Crystal record: Rb4ZnSb2 (R-3m)

This crystal was built from Fr4ZnP2 (R-3m; itself a constructed crystal) by replacing P by Sb, then replacing Fr by Rb.

We optimised the atoms and lattice with plane-wave HSE06 in our DFT code, keeping the symmetry. For comparison we relaxed it with r2SCAN (our DFT code), r2SCAN+SOC (our DFT code) and the machine-learned potential PET-MAD-S 1.6.

Computing times, on virtual CPUs of a shared AMD EPYC server
Method | k-points | One run
HSE06 (our DFT code) | 5×5×5 | 47 s on 6 CPUs
r2SCAN (our DFT code) | 5×5×5 | 70 s on 1 CPU
r2SCAN+SOC (our DFT code) | 5×5×5 | 63 s on 2 CPUs
B1WC (VASP) | 3×3×3 | not given
PET-MAD-S 1.6 | n/a | under 1 s on 1 CPU
One run is the wall time to compute the 7-atom cell from scratch, at fixed geometry with those k-points, plus any analysis of its bands, orbitals and charges, which differs between methods. Semilocal runs correct the energies, forces and stresses of B1WC (VASP) for a coarse k-mesh, and a single run's time leaves them out.

{"space_group": "R-3m (No. 166, hexagonal axes)", "abc_angstrom": [6.291, 6.291, 29.676], "angles": [90, 90, 120], "sites": [["Sb", "6c", 0, 0, 0.0841], ["Zn", "3a", 0, 0, 0], ["Rb", "6c", 0, 0, 0.2086], ["Rb", "6c", 0, 0, 0.3805]]}

At 0 K, HSE06 finds no imaginary vibration at the zone centre.

Band gap (eV): HSE06 gives 1.33, r2SCAN gives 1.18, r2SCAN+SOC gives 1.10
Formation energy (eV/atom): HSE06 gives −0.490, r2SCAN gives −0.564, r2SCAN+SOC gives −0.564, PET-MAD-S 1.6 gives −0.570
Volume per atom (Å³): HSE06 gives 48.43, r2SCAN gives 47.73, r2SCAN+SOC gives 47.72, PET-MAD-S 1.6 gives 47.54
Bulk modulus (GPa): PET-MAD-S 1.6 gives 11
Harmonic-mean electron mass (m_e): r2SCAN gives 0.256, r2SCAN+SOC gives 0.255
Harmonic-mean hole mass (m_e): r2SCAN+SOC gives 2.12
Shear modulus (GPa): PET-MAD-S 1.6 gives 7

In HSE06 the gap is indirect. AK13 in the program VASP disagrees on the band gap, giving 3.00 eV.